Relaxed structures: Pnna BiTaO4(110) on P63/mmc BN(0001)

1 cell of BiTaO4(110) on 12 of BN(0001), with [001] along [11-20]; the film is strained by +0.8% and −0.3% in the plane and −0.1% along its normal. The learned potential PET-MAD placed the film on the substrate, for up to three pairs of terminations. DFT then relaxed up to 6 Å on each side of the interface, with the rest of the substrate held and the rest of the film rigid, and the same atoms of each slab alone.

The interface (72 B, 16 Bi, 72 N, 64 O and 16 Ta atoms), relaxed in r2SCAN+rVV10:
240
Lattice="-5.0046 0 0 0 -13.0023 0 0 0 53.76" pbc="T T F"
N -3.737 -12.28 6.701
N -1.235 -12.28 6.701
B -4.988 -11.557 6.701
B -2.486 -11.557 6.701
N -4.988 -10.113 6.701
N -2.486 -10.113 6.701
B -3.737 -9.39 6.701
B -1.234 -9.39 6.701
N -3.737 -7.946 6.701
N -1.235 -7.946 6.701
B -4.988 -7.223 6.701
B -2.486 -7.223 6.701
N -4.988 -5.779 6.701
N -2.486 -5.779 6.701
B -3.737 -5.056 6.701
B -1.234 -5.056 6.701
N -3.737 -3.611 6.701
N -1.235 -3.611 6.701
B -4.988 -2.889 6.701
B -2.486 -2.889 6.701
N -4.988 -1.444 6.701
N -2.486 -1.444 6.701
B -3.737 -0.722 6.701
B -1.234 -0.722 6.701
B -3.763 -12.289 10.024
B -1.261 -12.289 10.024
N -2.512 -11.567 10.024
N -0.01 -11.567 10.024
B -2.512 -10.122 10.024
B -0.01 -10.122 10.024
N -3.763 -9.4 10.024
N -1.261 -9.4 10.024
B -3.763 -7.955 10.024
B -1.261 -7.955 10.024
N -2.512 -7.233 10.024
N -0.01 -7.233 10.024
B -2.512 -5.788 10.024
B -0.01 -5.788 10.024
N -3.763 -5.066 10.024
N -1.261 -5.066 10.024
B -3.763 -3.621 10.024
B -1.261 -3.621 10.024
N -2.512 -2.898 10.024
N -0.01 -2.898 10.024
B -2.512 -1.454 10.024
B -0.01 -1.454 10.024
N -3.763 -0.732 10.024
N -1.261 -0.732 10.024
N -3.753 -12.28 13.393
N -1.251 -12.28 13.393
B -2.502 -11.558 13.393
B 0 -11.558 13.393
N -2.502 -10.113 13.393
N 0 -10.113 13.393
B -3.753 -9.39 13.393
B -1.251 -9.39 13.393
N -3.753 -7.946 13.393
N -1.251 -7.946 13.393
B -2.502 -7.223 13.393
B 0 -7.223 13.393
N -2.502 -5.779 13.393
N 0 -5.779 13.393
B -3.753 -5.056 13.393
B -1.251 -5.056 13.393
N -3.753 -3.612 13.393
N -1.251 -3.612 13.393
B -2.502 -2.889 13.393
B 0 -2.889 13.393
N -2.502 -1.445 13.393
N 0 -1.445 13.393
B -3.753 -0.722 13.393
B -1.251 -0.722 13.393
B -3.753 -12.28 16.628
B -1.251 -12.28 16.628
N -2.502 -11.558 16.628
N 0 -11.558 16.628
B -2.502 -10.113 16.628
B 0 -10.113 16.628
N -3.753 -9.39 16.628
N -1.251 -9.39 16.628
B -3.753 -7.946 16.628
B -1.251 -7.946 16.628
N -2.502 -7.223 16.628
N 0 -7.223 16.628
B -2.502 -5.779 16.628
B 0 -5.779 16.628
N -3.753 -5.056 16.628
N -1.251 -5.056 16.628
B -3.753 -3.612 16.628
B -1.251 -3.612 16.628
N -2.502 -2.889 16.628
N 0 -2.889 16.628
B -2.502 -1.445 16.628
B 0 -1.445 16.628
N -3.753 -0.722 16.628
N -1.251 -0.722 16.628
N -3.77 -3.596 19.831
N -1.267 -3.596 19.83
B -2.518 -2.874 19.839
B -0.016 -2.874 19.838
N -3.77 -12.264 19.914
N -1.268 -12.264 19.914
B -2.519 -11.541 19.927
B -0.017 -11.541 19.927
N -2.518 -10.097 19.949
N -0.016 -10.097 19.949
B -3.77 -9.374 19.944
B -1.267 -9.373 19.944
N -3.77 -7.93 19.928
N -1.268 -7.929 19.929
B -2.519 -7.206 19.908
B -0.017 -7.207 19.908
N -2.519 -5.763 19.868
N -0.017 -5.763 19.867
B -3.77 -5.041 19.854
B -1.267 -5.041 19.854
N -2.518 -1.428 19.856
N -0.016 -1.428 19.857
B -3.77 -0.707 19.873
B -1.267 -0.707 19.873
N -2.561 -2.877 22.919
B -3.808 -3.603 22.979
B -1.309 -3.603 23.015
N -0.054 -2.88 22.98
B -2.559 -1.446 23.037
B -2.557 -5.762 23.129
B -0.054 -5.763 23.138
N -3.807 -5.046 23.058
N -1.305 -5.049 23.066
B -0.053 -1.448 23.087
N -3.806 -0.717 23.14
B -3.809 -12.274 23.234
B -1.305 -12.273 23.248
N -2.556 -7.21 23.249
N -0.054 -7.213 23.242
N -1.307 -0.721 23.17
N -2.557 -11.554 23.284
N -0.054 -11.553 23.277
B -2.556 -10.106 23.319
B -0.054 -10.107 23.316
N -3.807 -9.382 23.329
N -1.305 -9.382 23.327
B -3.807 -7.933 23.274
B -1.305 -7.933 23.269
O -1.601 -3.282 25.488
O -4.761 -5.547 26.034
O -4.137 -2.492 26.246
Bi -2.329 -1.442 26.314
Ta -0.315 -3.84 26.73
O -1.111 -12.151 26.911
Bi -0.552 -7.027 27.24
O -1.648 -5.308 27.866
O -1.411 -2.542 27.906
O -4.71 -9.947 28.336
Ta -0.527 -11.705 28.525
O -3.908 -6.931 28.524
O -4.264 -4.12 28.46
O -4.027 -12.801 28.904
Ta -3.015 -5.238 29.322
O -1.948 -10.942 29.631
O -1.553 -0.401 29.561
Bi -3.342 -9.05 29.68
Bi -0.544 -2.273 29.905
O -1.753 -6.516 30.325
O -2.217 -3.727 30.27
Ta -2.954 -12.494 30.611
O -4.192 -5.459 30.908
O -4.027 -10.839 30.979
O -4.751 -8.289 31.206
O -4.177 -0.654 31.507
Ta -0.529 -6.556 31.77
O -1.727 -12.414 32.055
O -1.319 -2.145 32.134
Bi -0.349 -10.084 32.474
Bi -2.851 -3.584 32.475
O -1.312 -5.02 32.81
O -1.735 -7.755 32.884
Ta -0.489 -0.67 33.17
O -4.262 -6.587 33.454
O -4.673 -11.939 33.683
O -3.818 -9.448 33.808
O -4.231 -1.801 34.032
Ta -2.992 -7.715 34.312
O -1.757 -0.631 34.591
O -2.166 -3.362 34.675
Bi -3.134 -11.302 35.011
Bi -0.632 -4.799 35.01
O -2.173 -6.231 35.344
O -1.748 -8.962 35.424
Ta -2.992 -1.882 35.711
O -4.226 -7.8 35.993
O -3.818 -0.15 36.215
O -4.668 -10.661 36.346
O -4.256 -3.014 36.573
Ta -0.49 -8.929 36.851
O -1.727 -1.84 37.131
O -1.319 -4.574 37.21
Bi -0.349 -12.512 37.55
Bi -2.851 -6.013 37.551
O -1.312 -7.448 37.886
O -1.735 -10.184 37.96
Ta -0.489 -3.099 38.247
O -4.262 -9.015 38.53
O -4.673 -1.365 38.759
O -3.818 -11.877 38.884
O -4.231 -4.23 39.108
Ta -2.992 -10.143 39.389
O -1.757 -3.059 39.667
O -2.166 -5.79 39.752
Bi -0.632 -7.228 40.086
Bi -3.134 -0.728 40.087
O -2.173 -8.659 40.42
O -1.748 -11.391 40.5
Ta -2.992 -4.31 40.787
O -4.247 -10.175 41.035
O -3.75 -2.562 41.345
O -4.527 -0.055 41.553
O -4.31 -5.385 41.66
Ta -0.499 -11.283 41.929
O -1.742 -4.275 42.222
O -1.337 -7.049 42.283
Bi -2.924 -8.564 42.669
Bi -0.229 -1.877 42.759
O -1.511 -10.054 42.936
O -1.578 -12.769 42.975
Ta -0.547 -5.581 43.262
O -4.221 -11.127 43.566
O -4.635 -3.875 43.98
Ta -3.023 -12.422 44.153
O -4.309 -6.663 44.151
O -3.89 -1.126 44.261
O -1.913 -5.508 44.702
O -2.242 -8.238 44.77
Bi -2.985 -3.739 45.264
O -2.374 -11.89 45.719
Ta -3.318 -6.913 45.907
Bi -1.328 -9.278 46.35
O -4.582 -8.185 46.388
O -3.813 -5.164 46.523
O -2.12 -7.535 47.232

The strained slab of Pnna BiTaO4(110) alone (16 Bi, 64 O and 16 Ta atoms), relaxed in r2SCAN+rVV10:
96
Lattice="-5.0046 0 0 0 -13.0023 0 0 0 35.84" pbc="T T F"
O -1.57 -3.278 6.971
O -4.888 -5.655 7.671
O -4.119 -2.651 7.896
Bi -2.382 -1.518 7.869
Ta -0.406 -3.914 8.301
O -1.196 -12.25 8.549
Bi -0.683 -7.072 8.948
O -1.774 -5.321 9.479
O -1.471 -2.58 9.463
O -4.799 -10.029 9.976
O -4.395 -4.208 10.082
Ta -0.622 -11.786 10.162
O -3.997 -6.992 10.18
O -4.126 -12.874 10.553
Ta -3.129 -5.281 10.952
O -1.654 -0.473 11.195
O -2.042 -11.015 11.264
Bi -3.435 -9.125 11.317
Bi -0.646 -2.339 11.517
O -1.818 -6.553 11.938
O -2.333 -3.754 11.88
Ta -3.048 -12.565 12.253
O -4.109 -10.903 12.625
O -4.269 -5.514 12.559
O -4.845 -8.353 12.836
O -4.269 -0.728 13.142
Ta -0.618 -6.617 13.403
O -1.815 -12.479 13.689
O -1.408 -2.21 13.768
Bi -0.438 -10.148 14.108
Bi -2.94 -3.649 14.108
O -1.401 -5.084 14.444
O -1.823 -7.82 14.518
Ta -0.578 -0.735 14.804
O -4.351 -6.652 15.088
O -4.761 -12.004 15.316
O -3.907 -9.513 15.442
O -4.32 -1.866 15.666
Ta -3.08 -7.779 15.946
O -1.845 -0.696 16.225
O -2.255 -3.426 16.309
Bi -3.223 -11.367 16.645
Bi -0.721 -4.864 16.644
O -2.261 -6.295 16.978
O -1.836 -9.027 17.058
Ta -3.08 -1.947 17.345
O -4.314 -7.865 17.627
O -3.907 -0.215 17.849
O -4.757 -10.726 17.98
O -4.344 -3.079 18.207
Ta -0.579 -8.994 18.485
O -1.408 -4.638 18.844
O -1.815 -1.905 18.765
Bi -0.438 -12.577 19.184
Bi -2.94 -6.077 19.185
O -1.401 -7.513 19.52
O -1.823 -10.248 19.594
Ta -0.578 -3.163 19.881
O -4.351 -9.08 20.164
O -4.761 -1.43 20.393
O -3.907 -11.941 20.518
O -4.32 -4.294 20.742
Ta -3.08 -10.208 21.023
O -1.845 -3.124 21.301
O -2.255 -5.855 21.385
Bi -0.721 -7.292 21.72
Bi -3.223 -0.793 21.721
O -1.836 -11.455 22.134
O -2.261 -8.724 22.054
Ta -3.08 -4.375 22.421
O -4.335 -10.24 22.669
O -3.839 -2.627 22.98
O -4.615 -0.12 23.187
O -4.399 -5.449 23.294
Ta -0.588 -11.348 23.563
O -1.426 -7.114 23.917
O -1.83 -4.34 23.856
Bi -3.013 -8.628 24.303
Bi -0.318 -1.942 24.393
O -1.667 -12.833 24.609
O -1.6 -10.118 24.57
Ta -0.635 -5.646 24.896
O -4.309 -11.191 25.2
O -4.723 -3.94 25.614
Ta -3.111 -12.487 25.787
O -4.397 -6.728 25.785
O -3.978 -1.19 25.895
O -2.001 -5.573 26.336
O -2.33 -8.302 26.404
Bi -3.074 -3.804 26.898
O -2.462 -11.955 27.353
Ta -3.407 -6.977 27.541
Bi -1.417 -9.342 27.984
O -4.67 -8.25 28.021
O -3.902 -5.229 28.157
O -2.209 -7.599 28.866

The strained slab of Pnna BiTaO4(110) alone (16 Bi, 64 O and 16 Ta atoms), relaxed in r2SCAN+rVV10:
96
Lattice="-5.0046 0 0 0 -13.0023 0 0 0 34.56" pbc="T T F"
O -3.207 -7.695 6.848
O -2.07 -4.934 7.09
Ta -3.208 -6.125 7.836
O -4.451 -1.544 7.941
Bi -3.753 -9.528 8.044
Bi -0.952 -3.216 8.338
O -4.56 -4.919 8.538
O -2.139 -12.572 8.903
O -4.814 -7.95 8.981
O -4.484 -11.597 9.17
Ta -3.736 -0.526 9.293
O -2.124 -9.439 9.393
O -2.339 -6.539 9.415
O -2.56 -2.011 9.932
Ta -1.2 -7.928 10.343
Bi -1.182 -11.529 10.471
O -0.484 -3.401 10.501
O -0.038 -0.634 10.72
Bi -3.974 -4.832 10.976
O -0.47 -6.342 11.27
O -0.144 -9.142 11.383
Ta -1.387 -1.981 11.665
O -2.567 -7.994 11.826
O -2.3 -0.358 12.036
O -3.114 -10.832 12.247
O -2.598 -3.217 12.478
Ta -3.783 -9.172 12.783
O -0.077 -1.976 13.047
O -4.674 -4.709 13.127
Bi -3.704 -12.648 13.467
Bi -1.201 -6.148 13.467
O -4.667 -7.583 13.803
O -0.085 -10.319 13.877
Ta -3.844 -3.234 14.163
O -2.612 -9.151 14.447
O -3.023 -1.501 14.675
O -2.169 -12.012 14.8
O -2.581 -4.365 15.025
Ta -1.342 -10.279 15.305
O -0.107 -3.195 15.584
O -0.517 -5.926 15.668
Bi -3.987 -7.363 16.003
Bi -1.484 -0.864 16.004
O -0.523 -8.795 16.337
O -0.098 -11.526 16.416
Ta -1.342 -4.446 16.704
O -2.576 -10.364 16.986
O -2.168 -2.714 17.208
O -3.018 -0.223 17.338
O -2.606 -5.578 17.566
Ta -3.845 -11.493 17.844
O -0.077 -4.404 18.124
O -4.674 -7.138 18.203
Bi -1.201 -8.577 18.543
Bi -3.704 -2.074 18.543
O -4.667 -10.012 18.879
O -0.085 -12.748 18.953
Ta -3.844 -5.662 19.239
O -2.612 -11.579 19.523
O -3.023 -3.929 19.751
O -2.169 -1.438 19.877
O -2.581 -6.794 20.101
Ta -1.342 -12.707 20.381
O -0.517 -8.354 20.744
O -0.107 -5.623 20.66
Bi -3.987 -9.792 21.079
Bi -1.484 -3.292 21.08
O -0.523 -11.223 21.413
O -0.098 -0.952 21.492
Ta -1.342 -6.874 21.78
O -2.586 -12.747 22.06
O -2.038 -5.179 22.39
O -3.005 -2.672 22.421
O -2.534 -8.049 22.729
Ta -3.763 -0.977 22.888
O -4.932 -6.929 23.086
O -4.654 -9.656 23.303
Bi -1.205 -11.129 23.584
O -0.236 -2.43 23.649
Bi -3.917 -4.549 23.817
O -4.791 -12.64 24.035
Ta -3.898 -8.074 24.258
O -2.727 -1.009 24.616
O -2.902 -6.552 25.067
O -2.843 -9.482 25.208
Ta -1.28 -2.651 25.202
O -2.936 -3.517 25.33
O -0.416 -4.393 25.501
O -0.254 -7.913 25.584
O -0.576 -11.039 26.011
Bi -4.183 -12.854 26.15
O -0.61 -1.45 26.479
Bi -1.412 -6.483 26.591
Ta -1.958 -9.946 26.799
O -3.054 -11.117 27.611
O -1.894 -8.332 27.721
